Relaxed point defects in Cu4Al4Si7Se10S8 (P1)

Each is one defect in a periodic cell, named by the atoms that it adds and removes. Nearby atoms may have rearranged, and its site needn't be the most stable one. Unless it was free, the lattice is the bulk crystal's, which may come from another functional.

One interstitial S atom (Al8Cu8S17Se20Si14, charge -5, atomic moments summing to 0.3 μB), loosely relaxed in r2SCAN:
67
Lattice="7.5808 7.5804 -0.0076 -7.5822 7.5819 0.0017 1.8863 -1.8992 12.9852" pbc="T T T"
Si -0.046 15.037 0.005
Se -0.272 3.728 0.122
Si 0.031 7.551 0.066
Se -0.047 11.131 0.366
Si -0.161 1.819 1.42
Si 0.035 5.606 1.443
Si -0.014 13.11 1.475
Al 3.048 3.601 1.803
Si -0.119 9.189 1.898
Se 1.692 1.804 2.658
Se -1.883 5.762 2.706
Se 2.196 9.43 2.662
Se 5.475 9.506 2.658
Se -2.592 9.816 2.659
Se 5.678 5.744 2.755
Se 1.897 13.259 2.754
Se 1.802 5.495 2.852
Al -1.692 7.918 3.795
Al 5.758 7.661 4.147
Al 1.891 11.274 4.089
Cu -1.782 3.794 4.213
Cu 1.952 7.602 4.188
Cu -5.723 7.572 4.27
Cu -1.871 11.435 4.292
S -3.669 7.529 5.271
S -3.797 3.892 5.363
S 3.76 3.909 5.443
S 3.878 7.523 5.417
S -0.037 7.699 5.406
S 0.06 11.276 5.45
S -0.048 0.106 5.53
S 0.041 3.706 5.511
Si -3.761 5.754 6.424
Si 3.851 5.638 6.491
Si -0.055 2 6.591
Si 0.014 9.461 6.579
S -5.592 5.733 7.562
S -1.984 5.692 7.623
S 1.98 5.762 7.588
S 5.649 5.711 7.691
S 1.815 9.432 7.747
S -1.797 9.502 7.738
S -1.852 1.912 7.83
S 1.775 1.851 7.765
Cu 1.892 3.885 8.854
Cu 1.903 11.461 8.862
Al 1.899 -0.072 8.967
Al -1.935 3.869 8.974
Al 5.654 3.857 8.961
Cu -1.926 7.534 8.958
Al 1.888 7.493 8.998
Cu 5.63 7.546 9.008
Se 0.004 11.305 10.344
Se 3.744 3.707 10.369
Se -0.003 3.787 10.357
Se 7.589 7.545 10.406
Se -0.014 7.599 10.424
Se -3.822 7.678 10.45
Se 3.749 11.288 10.421
Se 3.743 7.686 10.476
Si 7.534 5.602 11.646
Si 3.746 5.659 11.623
Si -3.821 5.688 11.653
Si 0.015 5.669 11.692
S 5.603 2.045 12.861
Se -1.921 5.677 12.917
Se 5.639 5.805 12.892

Cu in place of one Al atom (Al7Cu9S16Se20Si14, charge -2), loosely relaxed in r2SCAN:
66
Lattice="7.5808 7.5804 -0.0076 -7.5822 7.5819 0.0017 1.8863 -1.8992 12.9852" pbc="T T T"
Se -0.139 3.787 0.077
Se -0.196 11.381 0.071
Si 0 1.93 1.434
Si -0.005 5.664 1.408
Si -0.025 9.515 1.42
Si -0.026 13.247 1.412
Se 1.982 1.937 2.614
Se 1.924 5.698 2.628
Se -1.979 9.485 2.648
Se 1.974 9.518 2.568
Se 5.613 9.477 2.629
Se -5.688 5.69 2.665
Se -1.916 5.697 2.669
Se 5.662 5.702 2.687
Cu -1.836 3.781 4.132
Al 1.841 3.819 4.105
Cu -5.743 7.632 4.115
Al -1.799 7.601 4.118
Cu 1.853 7.638 4.071
Al 5.754 7.606 4.127
Al 1.791 11.355 4.101
Cu -1.84 11.367 4.158
S -3.834 3.866 5.301
S 3.749 3.897 5.316
S -3.761 7.505 5.3
S 3.803 7.539 5.28
S 0.026 7.653 5.419
S 0.004 0.107 5.462
S 0.021 3.741 5.451
S 0.018 11.289 5.466
Si -3.8 5.687 6.445
Si 3.851 5.73 6.489
Si 0.015 1.926 6.592
Si -0.053 9.455 6.618
S -1.974 5.66 7.55
S 5.622 5.675 7.542
S -5.607 5.705 7.576
S 1.977 5.728 7.558
S 1.837 1.904 7.715
S -1.816 1.957 7.701
S -1.837 9.513 7.667
S 1.825 9.464 7.698
Cu 5.633 7.512 8.836
Cu -1.906 7.555 8.81
Al 1.901 -0.049 8.918
Al -1.909 3.874 8.934
Cu 1.973 3.897 8.921
Cu 5.678 3.868 8.903
Al 1.933 7.535 8.911
Cu 1.89 11.446 8.922
Se -0.01 0.018 10.323
Se -0.014 7.619 10.315
Se 3.797 3.695 10.445
Se 0.006 3.788 10.355
Se -3.774 7.694 10.365
Se 3.791 7.695 10.393
Se 0.008 11.322 10.384
Se 3.808 11.284 10.415
Si 3.849 5.644 11.519
Si 7.532 5.634 11.536
Si -3.75 5.715 11.552
Si -0.037 5.719 11.577
Se -1.905 5.84 12.931
Se 5.684 5.85 12.918
Si 1.887 -1.895 12.969
Si 1.923 5.684 12.962

Cu in place of one Al atom (Al7Cu9S16Se20Si14, charge -1, atomic moments summing to 0.8 μB), relaxed in r2SCAN:
66
Lattice="7.5808 7.5804 -0.0076 -7.5822 7.5819 0.0017 1.8863 -1.8992 12.9852" pbc="T T T"
Se -0.149 3.789 0.066
Se -0.181 11.373 0.082
Si -0.012 1.938 1.432
Si -0.008 5.655 1.412
Si -0.027 9.515 1.436
Si -0.02 13.24 1.421
Se 1.974 1.924 2.601
Se 1.922 5.69 2.623
Se -1.991 9.482 2.641
Se 1.975 9.517 2.57
Se 5.609 9.482 2.633
Se -5.678 5.695 2.659
Se -1.92 5.696 2.666
Se 5.66 5.701 2.68
Cu -1.83 3.786 4.136
Al 1.839 3.806 4.092
Cu -5.741 7.63 4.118
Al -1.805 7.599 4.113
Cu 1.85 7.631 4.063
Al 5.759 7.606 4.119
Cu -1.838 11.364 4.146
Al 1.801 11.362 4.093
S -3.831 3.862 5.304
S 3.751 3.885 5.31
S -3.763 7.507 5.309
S 3.801 7.541 5.277
S 0.025 7.647 5.416
S 0.004 0.1 5.466
S 0.027 3.74 5.453
S 0.02 11.293 5.457
Si -3.801 5.683 6.441
Si 3.832 5.724 6.453
Si 0.02 1.923 6.584
Si -0.037 9.455 6.588
S -1.97 5.666 7.544
S 5.593 5.683 7.547
S -5.61 5.699 7.582
S 1.982 5.721 7.568
S 1.839 1.893 7.723
S -1.816 1.954 7.693
S -1.814 9.511 7.666
S 1.824 9.456 7.699
Cu 5.621 7.522 8.825
Cu -1.9 7.555 8.806
Al 1.914 -0.057 8.924
Al -1.91 3.874 8.912
Cu 5.706 3.875 8.909
Al 1.934 7.531 8.918
Cu 1.835 11.425 8.944
Cu 1.989 3.895 8.95
Se -0.014 7.61 10.318
Se 7.563 7.582 10.308
Se 3.85 3.748 10.438
Se 0.011 3.772 10.351
Se -3.763 7.71 10.371
Se 3.799 7.736 10.402
Se -0.034 11.28 10.429
Se 3.785 11.298 10.396
Si -3.752 5.729 11.546
Si 3.846 5.714 11.543
Si -0.032 5.712 11.578
Si 7.533 5.652 11.557
Se -1.905 5.813 12.92
Se 5.687 5.872 12.925
Si -5.683 5.683 12.981
Si 1.914 5.685 12.978

Cu in place of one Si atom (Al8Cu9S16Se20Si13, charge +1), relaxed in r2SCAN:
66
Lattice="7.5808 7.5804 -0.0076 -7.5822 7.5819 0.0017 1.8863 -1.8992 12.9852" pbc="T T T"
Cu 0.014 0.005 0.05
Se -0.271 3.872 0.026
Se -0.036 11.286 0.009
Si -0.23 1.995 1.322
Si 0.201 13.152 1.286
Si -0.035 5.664 1.425
Si -0.002 9.482 1.423
Se 1.844 1.88 2.43
Se 5.804 5.732 2.49
Se -5.548 5.657 2.645
Se 1.915 5.672 2.612
Se -2.002 9.493 2.575
Se 1.962 9.451 2.609
Se -1.93 5.7 2.695
Se 5.495 9.556 2.664
Al 1.813 3.731 3.996
Al 5.802 7.603 4.022
Cu -5.699 7.658 4.04
Cu -1.825 11.404 4.031
Al -1.835 7.626 4.095
Cu 1.827 7.577 4.119
Al 1.832 11.34 4.079
Cu -1.825 3.812 4.195
S 3.781 3.863 5.209
S 3.854 7.482 5.242
S -3.834 3.855 5.347
S -3.778 7.537 5.311
S 0.029 0.06 5.398
S 0.068 3.702 5.442
S 0.011 11.304 5.43
S -0.027 7.663 5.456
Si -3.828 5.7 6.438
Si 3.805 5.67 6.383
Si 0.056 1.867 6.543
Si -0.013 9.488 6.568
S 5.632 5.644 7.524
S 1.99 5.682 7.52
S -5.635 5.694 7.585
S -2.009 5.681 7.574
S 1.874 1.84 7.701
S -1.787 1.916 7.651
S -1.829 9.534 7.74
S 1.806 9.456 7.704
Cu 5.64 7.517 8.803
Al 1.917 -0.087 8.946
Al -1.898 3.839 8.886
Cu 1.987 3.843 8.857
Cu -1.946 7.522 8.904
Al 1.882 7.494 8.883
Cu 1.896 11.42 8.922
Al 5.709 3.89 8.955
Se -0.055 0.121 10.314
Se 0.035 3.776 10.292
Se 3.786 7.647 10.34
Se 3.828 3.664 10.426
Se -0.026 7.612 10.357
Se 3.822 11.122 10.37
Se -3.831 7.513 10.532
Se 0.036 11.456 10.461
Si 3.829 5.68 11.539
Si -3.741 5.456 11.628
Si -0.046 5.665 11.564
Si 7.495 5.861 11.632
Se -1.883 5.64 12.958
Si 1.899 5.662 12.978
Se 5.635 5.899 12.96

Cu in place of one Si atom (Al8Cu9S16Se20Si13, charge +3), relaxed in r2SCAN:
66
Lattice="7.5808 7.5804 -0.0076 -7.5822 7.5819 0.0017 1.8863 -1.8992 12.9852" pbc="T T T"
Se -0.185 3.783 0.036
Se -0.203 11.377 0.038
Si -0.007 5.644 1.416
Si -0.004 9.504 1.406
Si -0.039 2.043 1.48
Si -0.04 13.138 1.451
Se 1.972 1.903 2.528
Se -5.652 5.69 2.574
Se -1.942 5.676 2.628
Se 1.926 5.68 2.621
Se 5.63 5.696 2.638
Se -1.986 9.477 2.581
Se 1.98 9.505 2.559
Se 5.585 9.474 2.614
Cu -5.722 7.611 4.042
Cu -1.829 3.802 4.133
Al 1.83 3.792 4.067
Al -1.821 7.588 4.07
Cu 1.851 7.622 4.086
Al 5.781 7.592 4.13
Cu -1.857 11.324 4.11
Al 1.816 11.36 4.061
S -3.828 3.836 5.286
S 3.77 3.878 5.28
S -3.767 7.5 5.281
S 3.824 7.531 5.3
S 0.036 0.05 5.441
S 0.029 3.69 5.425
S -0.001 7.652 5.414
S 0.019 11.318 5.433
Si -3.791 5.675 6.412
Si 3.788 5.703 6.428
Si 0.008 9.475 6.535
Si 0.046 1.872 6.565
S 1.968 5.692 7.547
S 5.626 5.662 7.544
S -1.971 5.65 7.552
S -5.597 5.664 7.562
S -1.786 1.914 7.695
S 1.873 1.856 7.687
S -1.834 9.504 7.667
S 1.826 9.451 7.68
Cu -1.892 7.522 8.839
Cu 5.639 7.531 8.848
Al 1.936 -0.09 8.881
Al -1.9 3.847 8.914
Cu 1.937 3.843 8.871
Al 5.653 3.847 8.892
Al 1.904 7.513 8.893
Cu 1.947 11.4 8.914
Se 0.017 3.752 10.349
Se -0.001 0.04 10.351
Se 3.798 3.67 10.41
Se -0.013 7.624 10.353
Se -3.774 7.662 10.418
Se 3.798 7.677 10.394
Se 3.803 11.236 10.448
Se 0.012 11.323 10.356
Si -3.665 5.669 11.526
Si 3.836 5.675 11.531
Si 7.43 5.69 11.506
Si -0.042 5.683 11.559
Se 5.675 5.788 12.944
Cu 1.867 -1.874 12.975
Si 1.906 5.661 12.971
Se -1.898 5.755 12.952

Cu in place of one Si atom (Al8Cu9S16Se20Si13, charge -1), loosely relaxed in r2SCAN:
66
Lattice="7.5808 7.5804 -0.0076 -7.5822 7.5819 0.0017 1.8863 -1.8992 12.9852" pbc="T T T"
Se -0.231 3.751 0.099
Se -0.007 11.417 0.111
Si -0.187 1.804 1.417
Si -0.026 5.615 1.398
Si 0.005 9.531 1.404
Si 0.211 13.362 1.413
Se 1.9 1.882 2.539
Se 1.914 5.682 2.615
Se 5.794 5.7 2.626
Se -1.997 9.486 2.574
Se 1.968 9.462 2.615
Se -1.93 5.688 2.671
Se 5.504 9.511 2.731
Se -5.534 5.657 2.765
Al 1.82 3.745 4.009
Al -1.833 7.611 4.061
Cu 1.826 7.584 4.114
Al 5.759 7.577 4.082
Cu -5.699 7.657 4.112
Al 1.845 11.326 4.119
Cu -1.83 11.358 4.087
Cu -1.832 3.818 4.186
S 3.755 3.857 5.25
S -3.738 7.534 5.327
S 3.81 7.486 5.297
S 0.013 0.066 5.433
S 0.058 3.732 5.435
S -3.811 3.836 5.377
S -0.034 7.646 5.434
S 0.009 11.28 5.45
Si -3.788 5.694 6.434
Si 3.768 5.662 6.409
Si 0.046 1.894 6.522
Si -0.03 9.46 6.563
S 5.592 5.642 7.528
S -5.61 5.714 7.543
S -1.792 1.941 7.621
S 1.885 1.883 7.638
S -1.96 5.676 7.55
S 1.956 5.683 7.553
S 1.788 9.425 7.69
S -1.848 9.518 7.713
Cu 5.606 7.53 8.78
Al 1.93 -0.038 8.877
Al -1.878 3.842 8.869
Cu 1.964 3.83 8.874
Al 5.689 3.871 8.942
Cu -1.927 7.52 8.876
Al 1.875 7.495 8.914
Cu 1.898 11.427 8.85
Se -0.04 0.141 10.196
Se 0.028 3.768 10.318
Se 3.819 11.112 10.273
Se 3.813 3.666 10.429
Se -3.818 7.54 10.415
Se -0.034 7.617 10.369
Se 3.78 7.662 10.35
Se 0.029 11.452 10.352
Si -3.91 5.462 11.507
Si 7.663 5.883 11.523
Si -0.099 5.669 11.587
Si 3.871 5.689 11.554
Se -2.007 5.646 12.889
Se 5.74 5.909 12.886
Cu -5.689 5.677 12.979
Si 1.897 5.662 12.977

Cu in place of one Si atom (Al8Cu9S16Se20Si13, charge -3), loosely relaxed in r2SCAN:
66
Lattice="7.5808 7.5804 -0.0076 -7.5822 7.5819 0.0017 1.8863 -1.8992 12.9852" pbc="T T T"
Se -0.122 3.779 0.102
Se -0.126 11.358 0.102
Si -0.008 1.746 1.32
Si -0.005 13.383 1.318
Si -0.01 5.628 1.39
Si -0.007 9.511 1.396
Se 1.976 1.918 2.621
Se -1.975 9.459 2.626
Se 1.974 9.476 2.597
Se 5.609 9.492 2.65
Se -1.92 5.677 2.67
Se 1.906 5.696 2.654
Se 5.686 5.653 2.704
Se 1.901 13.255 2.682
Al 5.75 7.59 4.044
Cu -1.834 3.766 4.146
Al 1.816 3.761 4.056
Cu -5.731 7.617 4.112
Al -1.826 7.583 4.08
Cu 1.848 7.614 4.113
Cu -1.84 11.335 4.14
Al 1.829 11.37 4.063
S -3.826 3.85 5.324
S 3.737 3.853 5.306
S -3.75 7.504 5.312
S 3.819 7.511 5.309
S -0.018 0.073 5.435
S -0.01 7.65 5.433
S 0.025 11.285 5.44
S 0.029 3.725 5.452
Si -3.792 5.679 6.439
Si 3.78 5.68 6.413
Si 0.008 1.888 6.547
Si 0.004 9.472 6.553
S -1.952 5.646 7.526
S 5.59 5.648 7.533
S 1.966 5.706 7.546
S -5.603 5.713 7.559
S -1.818 1.941 7.662
S 1.832 1.856 7.67
S 1.83 9.445 7.671
S -1.831 9.508 7.65
Cu 1.93 3.837 8.846
Cu -1.915 7.516 8.811
Cu 5.647 7.523 8.81
Al 1.917 -0.061 8.949
Al 5.676 3.845 8.914
Al -1.913 3.852 8.919
Al 1.915 7.522 8.897
Cu 1.929 11.428 8.872
Se 0.026 3.768 10.322
Se -0.003 7.599 10.292
Se 7.54 7.578 10.259
Se -3.748 7.671 10.325
Se -0.016 11.355 10.295
Se 3.781 3.683 10.381
Se 3.788 7.68 10.351
Se 3.826 11.271 10.355
Si 3.845 5.688 11.547
Si -3.892 5.691 11.647
Si -0.039 5.692 11.575
Si 7.671 5.689 11.656
Se -1.879 5.802 12.874
Se 5.654 5.793 12.89
Si 1.91 5.658 12.969
Cu 1.895 13.241 12.955

Cu in place of one Si atom (Al8Cu9S16Se20Si13, charge +2, atomic moments summing to 0.6 μB), relaxed in r2SCAN:
66
Lattice="7.5808 7.5804 -0.0076 -7.5822 7.5819 0.0017 1.8863 -1.8992 12.9852" pbc="T T T"
Cu -0.012 0.033 0.047
Se -0.169 3.845 0.047
Si 0.024 7.578 0.003
Se -0.175 11.32 0.005
Si -0.019 13.138 1.343
Si -0.035 2.017 1.405
Si -0.014 5.668 1.422
Si -0.009 9.508 1.421
Se 1.973 1.931 2.545
Se -5.664 5.704 2.559
Se 1.917 5.709 2.633
Se 5.662 5.694 2.594
Se -1.995 9.474 2.59
Se 1.981 9.487 2.568
Se 5.591 9.526 2.622
Se -1.936 5.692 2.656
Cu -5.725 7.62 4.047
Al 1.806 11.375 4.031
Al 1.828 3.794 4.053
Al -1.832 7.599 4.091
Cu 1.849 7.626 4.109
Al 5.791 7.61 4.067
Cu -1.855 11.345 4.092
Cu -1.825 3.807 4.16
S -3.85 3.853 5.282
S 3.772 3.89 5.273
S -3.782 7.514 5.295
S 3.848 7.534 5.284
S 0.024 0.054 5.425
S 0.042 3.704 5.449
S -0.008 7.655 5.433
S 0.018 11.313 5.425
Si -3.814 5.682 6.411
Si 3.807 5.712 6.412
Si 0.005 9.48 6.54
Si 0.044 1.869 6.554
S -1.993 5.652 7.55
S 1.99 5.7 7.543
S 5.638 5.663 7.54
S -5.614 5.668 7.572
S 1.863 1.844 7.7
S -1.781 1.907 7.697
S 1.825 9.448 7.683
S -1.838 9.51 7.671
Cu -1.913 7.517 8.845
Al 1.928 -0.096 8.906
Al -1.905 3.844 8.905
Cu 1.937 3.844 8.863
Al 5.664 3.854 8.894
Al 1.909 7.51 8.898
Cu 5.652 7.523 8.857
Cu 1.938 11.398 8.916
Se 0.015 3.754 10.335
Se -0.021 7.606 10.342
Se 0 0.015 10.38
Se 3.801 3.665 10.399
Se -3.786 7.619 10.446
Se 3.805 7.669 10.397
Se 3.809 11.205 10.427
Se 0.005 11.306 10.363
Si 3.842 5.665 11.535
Si 7.477 5.655 11.549
Si -3.721 5.612 11.563
Si -0.042 5.674 11.566
Se -1.906 5.736 12.947
Se 5.68 5.772 12.952

Cu in place of one Si atom (Al8Cu9S16Se20Si13, charge -2, atomic moments summing to 0.6 μB), loosely relaxed in r2SCAN:
66
Lattice="7.5808 7.5804 -0.0076 -7.5822 7.5819 0.0017 1.8863 -1.8992 12.9852" pbc="T T T"
Si 0.018 7.561 -0.002
Se -0.16 3.779 0.098
Se -0.078 11.372 0.103
Si -0.084 1.789 1.363
Si -0.018 5.626 1.401
Si -0.002 9.519 1.407
Si 0.095 13.355 1.361
Se 1.947 1.905 2.592
Se 1.909 5.699 2.643
Se -1.988 9.468 2.605
Se 1.975 9.469 2.606
Se -5.613 5.664 2.725
Se -1.927 5.683 2.673
Se 5.732 5.667 2.671
Se 5.564 9.507 2.684
Al 1.816 3.759 4.036
Cu -5.721 7.632 4.114
Al -1.83 7.595 4.074
Cu 1.841 7.607 4.118
Al 5.755 7.586 4.053
Cu -1.839 11.341 4.119
Al 1.835 11.348 4.089
Cu -1.832 3.792 4.165
S -3.819 3.843 5.346
S 3.743 3.857 5.284
S -3.749 7.516 5.318
S 3.819 7.505 5.304
S -0.008 0.072 5.435
S 0.041 3.735 5.448
S -0.02 7.646 5.436
S 0.015 11.278 5.447
Si -3.792 5.685 6.433
Si 3.776 5.676 6.409
Si 0.023 1.895 6.532
Si -0.011 9.463 6.559
S 5.593 5.646 7.53
S -5.608 5.711 7.548
S -1.961 5.663 7.541
S -1.807 1.943 7.646
S 1.964 5.696 7.55
S 1.854 1.873 7.654
S 1.812 9.431 7.682
S -1.838 9.505 7.684
Cu 5.627 7.526 8.793
Al 1.92 -0.049 8.901
Al -1.9 3.849 8.896
Cu 1.943 3.836 8.859
Al 5.684 3.855 8.922
Cu -1.92 7.516 8.851
Al 1.9 7.506 8.909
Cu 1.917 11.427 8.857
Se -0.037 0.065 10.23
Se 0.023 3.766 10.32
Se -0.017 7.602 10.331
Se 3.816 11.198 10.321
Se 0.009 11.388 10.316
Se 3.798 3.679 10.398
Se -3.787 7.618 10.363
Se 3.791 7.671 10.353
Si -3.91 5.589 11.563
Si -0.07 5.677 11.586
Si 3.859 5.688 11.552
Si 7.686 5.774 11.568
Se -1.953 5.734 12.882
Se 5.712 5.837 12.877
Cu 1.892 13.247 12.974

Cu in place of one Se atom (Al8Cu9S16Se19Si14, charge +1), relaxed in r2SCAN:
66
Lattice="7.5808 7.5804 -0.0076 -7.5822 7.5819 0.0017 1.8863 -1.8992 12.9852" pbc="T T T"
Si 0.014 15.111 -0.004
Se -0.163 11.332 0.067
Si 0.071 5.507 1.273
Si 0.064 1.937 1.357
Si -0.009 9.472 1.418
Si -0.018 13.185 1.415
Se -1.877 5.6 2.501
Se 5.644 9.507 2.49
Se 2.007 1.913 2.575
Se -5.667 5.667 2.638
Se 1.937 5.653 2.588
Se -1.97 9.435 2.618
Se 1.987 9.48 2.571
Se 5.652 5.673 2.655
Al -1.783 7.505 4.014
Al 5.775 7.618 4.025
Cu -1.858 3.761 4.062
Al 1.822 3.785 4.083
Cu -5.74 7.59 4.096
Cu 1.847 7.606 4.073
Cu -1.852 11.332 4.119
Al 1.822 11.345 4.078
S -3.724 7.481 5.24
S 3.75 3.846 5.306
S -3.817 3.856 5.303
S 3.83 7.496 5.252
S -0.012 0.104 5.41
S -0.008 3.735 5.417
S -0.009 7.61 5.421
S 0.006 11.278 5.432
Si -3.795 5.689 6.431
Si 3.793 5.682 6.421
Si -0.015 9.45 6.543
Si -0.006 1.919 6.552
S 1.965 5.704 7.539
S -5.613 5.737 7.566
S -2.009 5.7 7.613
S 5.598 5.66 7.577
S -1.834 1.943 7.679
S 1.824 1.882 7.68
S 1.805 9.444 7.683
S -1.852 9.502 7.677
Al 1.885 -0.033 8.929
Al 5.655 3.832 8.923
Al -1.911 3.856 8.933
Cu 1.911 3.861 8.866
Al 1.894 7.509 8.905
Cu 5.666 7.546 8.851
Cu -1.986 7.57 8.916
Cu 1.908 11.44 8.852
Se -0.031 7.606 10.334
Se -0.001 11.355 10.341
Se -0.018 0.069 10.378
Se 0.01 3.746 10.373
Se 3.759 3.681 10.437
Se 3.785 7.702 10.367
Se 3.777 11.288 10.392
Se -3.873 7.764 10.523
Si 3.841 5.72 11.541
Si -3.753 5.674 11.587
Si -0.041 5.689 11.58
Si 7.528 5.696 11.577
Cu 2.312 1.763 12.815
Se -1.902 5.79 12.936
Se 5.671 5.808 12.929
Si 1.925 5.633 12.958

Cu in place of one Se atom (Al8Cu9S16Se19Si14, charge -3), loosely relaxed in r2SCAN:
66
Lattice="7.5808 7.5804 -0.0076 -7.5822 7.5819 0.0017 1.8863 -1.8992 12.9852" pbc="T T T"
Se -3.944 7.467 0.001
Si -0.057 7.555 -0.003
Se -0.175 3.793 0.057
Se -0.037 11.286 0.135
Si -0.063 1.872 1.338
Si -0.023 13.252 1.33
Si 0.001 5.646 1.427
Si 0.023 9.433 1.484
Se 1.933 1.894 2.557
Se -5.695 5.73 2.631
Se 5.654 5.698 2.608
Se -2.003 9.45 2.611
Se 5.59 9.443 2.623
Se -1.917 5.674 2.698
Se 1.929 5.67 2.669
Se 2.001 9.47 2.667
Cu -1.842 3.743 4.132
Al 1.848 3.756 4.091
Cu -5.749 7.634 4.123
Al -1.86 7.593 4.12
Al 5.787 7.565 4.092
Cu -1.85 11.358 4.058
Al 1.806 11.403 4.058
Cu 1.889 7.574 4.164
S 3.802 3.815 5.285
S -3.847 3.898 5.289
S 3.892 7.435 5.328
S 0.025 3.69 5.432
S -3.794 7.509 5.357
S -0.028 7.725 5.406
S -0.003 11.382 5.373
S 0.001 0.074 5.479
Si 3.883 5.612 6.515
Si -3.829 5.676 6.506
Si 0.01 9.572 6.542
Si 0.019 1.903 6.61
S 2.003 5.637 7.464
S -1.961 5.669 7.533
S 1.92 9.454 7.454
S 1.863 1.896 7.697
S -1.814 1.987 7.706
S 5.677 5.644 7.687
S -5.635 5.667 7.683
S -1.763 9.676 7.679
Cu -1.162 7.578 8.531
Al 1.392 7.525 8.693
Cu 1.99 3.886 8.918
Cu 5.584 7.585 8.917
Cu 1.742 11.242 8.923
Al 1.941 -0.014 8.981
Al -1.842 3.908 8.972
Al 6.079 3.947 9.324
Se 3.461 7.664 10.204
Se 0.014 0.257 10.341
Se -3.605 7.63 10.29
Se 3.787 11.259 10.331
Se 3.885 3.731 10.441
Se 0.051 4.006 10.394
Cu 0.017 7.99 10.582
Se 0.138 10.348 10.582
Si 7.251 5.639 11.193
Si -3.798 5.682 11.516
Si 3.708 5.773 11.496
Si -0.147 6.039 11.65
Si 9.29 5.633 12.758
Se 5.562 6.099 12.799

Cu in place of one Se atom (Al8Cu9S16Se19Si14, charge -2, atomic moments summing to 0.5 μB), loosely relaxed in r2SCAN:
66
Lattice="7.5808 7.5804 -0.0076 -7.5822 7.5819 0.0017 1.8863 -1.8992 12.9852" pbc="T T T"
Se -0.173 3.778 0.065
Se -0.074 11.279 0.102
Si -0.035 13.25 1.331
Si -0.054 1.875 1.367
Si -0.018 5.644 1.412
Si 0.017 9.439 1.478
Se 1.94 1.896 2.575
Se -5.694 5.714 2.613
Se 1.917 5.672 2.643
Se 5.642 5.687 2.605
Se 5.584 9.444 2.624
Se -2 9.46 2.615
Se 2.003 9.484 2.646
Se -1.937 5.668 2.675
Cu -1.85 3.748 4.129
Al 1.831 3.768 4.085
Cu -5.751 7.616 4.116
Al -1.852 7.583 4.096
Cu 1.886 7.579 4.129
Al 5.781 7.561 4.087
Cu -1.86 11.364 4.077
Al 1.809 11.404 4.065
S 3.776 3.839 5.3
S -3.84 3.898 5.308
S 3.874 7.45 5.322
S -3.782 7.504 5.337
S 0.013 3.697 5.432
S -0.021 7.693 5.396
S -0.009 11.367 5.39
S -0.003 0.062 5.474
Si 3.835 5.638 6.511
Si -3.8 5.689 6.502
Si 0.005 9.537 6.509
Si 0.014 1.899 6.592
S 1.963 5.677 7.508
S 1.898 9.433 7.467
S -1.931 5.669 7.558
S -1.791 9.575 7.645
S 1.861 1.905 7.679
S -1.813 1.966 7.706
S 5.645 5.627 7.677
S -5.604 5.683 7.67
Cu -1.42 7.569 8.796
Al 1.479 7.566 8.787
Cu 1.978 3.881 8.902
Cu 5.627 7.561 8.924
Cu 1.836 11.27 8.874
Al 1.949 0.001 8.958
Al -1.85 3.881 8.966
Al 5.932 3.834 9.159
Se 3.532 7.673 10.244
Se 0.037 0.236 10.343
Se -3.591 7.661 10.281
Se 3.861 3.707 10.432
Se 0.05 3.968 10.388
Se 3.799 11.268 10.363
Se 0.115 10.48 10.462
Cu 0.082 8.083 10.663
Si 7.332 5.621 11.262
Si -3.774 5.706 11.522
Si 3.749 5.754 11.51
Si -0.113 6.006 11.581
Si 9.334 5.654 12.798
Se 5.59 6.035 12.828
Se -2.007 5.692 12.966
Si 1.849 5.666 12.97

Cu in place of one S atom (Al8Cu9S15Se20Si14, charge +1), loosely relaxed in r2SCAN:
66
Lattice="7.5808 7.5804 -0.0076 -7.5822 7.5819 0.0017 1.8863 -1.8992 12.9852" pbc="T T T"
Se 0.03 3.832 0.082
Se -0.044 11.317 0.088
Si 0.027 1.927 1.391
Si -0.066 5.666 1.45
Si 0.007 13.213 1.405
Si 0.01 9.485 1.466
Se 5.61 9.453 2.529
Se 2.02 1.987 2.562
Se -2.044 5.639 2.585
Se 5.658 5.646 2.626
Se -5.646 5.706 2.637
Se -1.923 9.376 2.721
Se 1.871 9.366 2.852
Se 1.648 5.959 2.978
Al 5.751 7.58 4.033
Cu -1.864 3.744 4.052
Al 1.8 3.821 4.079
Al -1.681 7.426 4.144
Cu -5.691 7.673 4.069
Cu -1.79 11.335 4.119
Al 1.798 11.423 4.106
Cu 0.862 7.851 4.515
S 3.79 7.536 5.21
S -3.813 3.882 5.29
S 3.74 3.88 5.278
S -3.69 7.544 5.267
S 0.01 0.071 5.382
S -0.026 3.69 5.399
S 0.024 11.272 5.486
Si 3.763 5.742 6.327
Cu -0.149 6.715 6.316
Si -3.785 5.728 6.361
Si 0.136 9.307 6.407
Si -0.001 1.87 6.533
S -5.56 5.734 7.529
S -1.901 5.709 7.487
S 5.54 5.698 7.504
S 1.85 5.813 7.457
S 1.829 1.895 7.646
S -1.726 9.463 7.55
S -1.822 1.932 7.662
S 1.903 9.446 7.655
Al 5.713 3.828 8.793
Cu 1.898 3.92 8.77
Cu 5.678 7.529 8.834
Cu -1.822 7.558 8.798
Cu 1.963 11.43 8.808
Al 1.943 -0.03 8.889
Al -1.815 3.848 8.89
Al 1.945 7.571 8.936
Se 0.016 0.042 10.305
Se -3.733 3.727 10.322
Se 3.796 3.698 10.262
Se 0.066 3.789 10.34
Se -3.728 7.708 10.328
Se 0.018 7.652 10.342
Se 0.033 11.347 10.261
Se 3.832 7.679 10.382
Si -3.717 5.716 11.503
Si 3.864 5.655 11.498
Si 7.547 5.683 11.519
Si -0.013 5.722 11.577
Si -5.659 5.652 12.936
Se 5.69 5.73 12.889
Se -1.89 5.814 12.902
Si 1.94 5.663 12.973
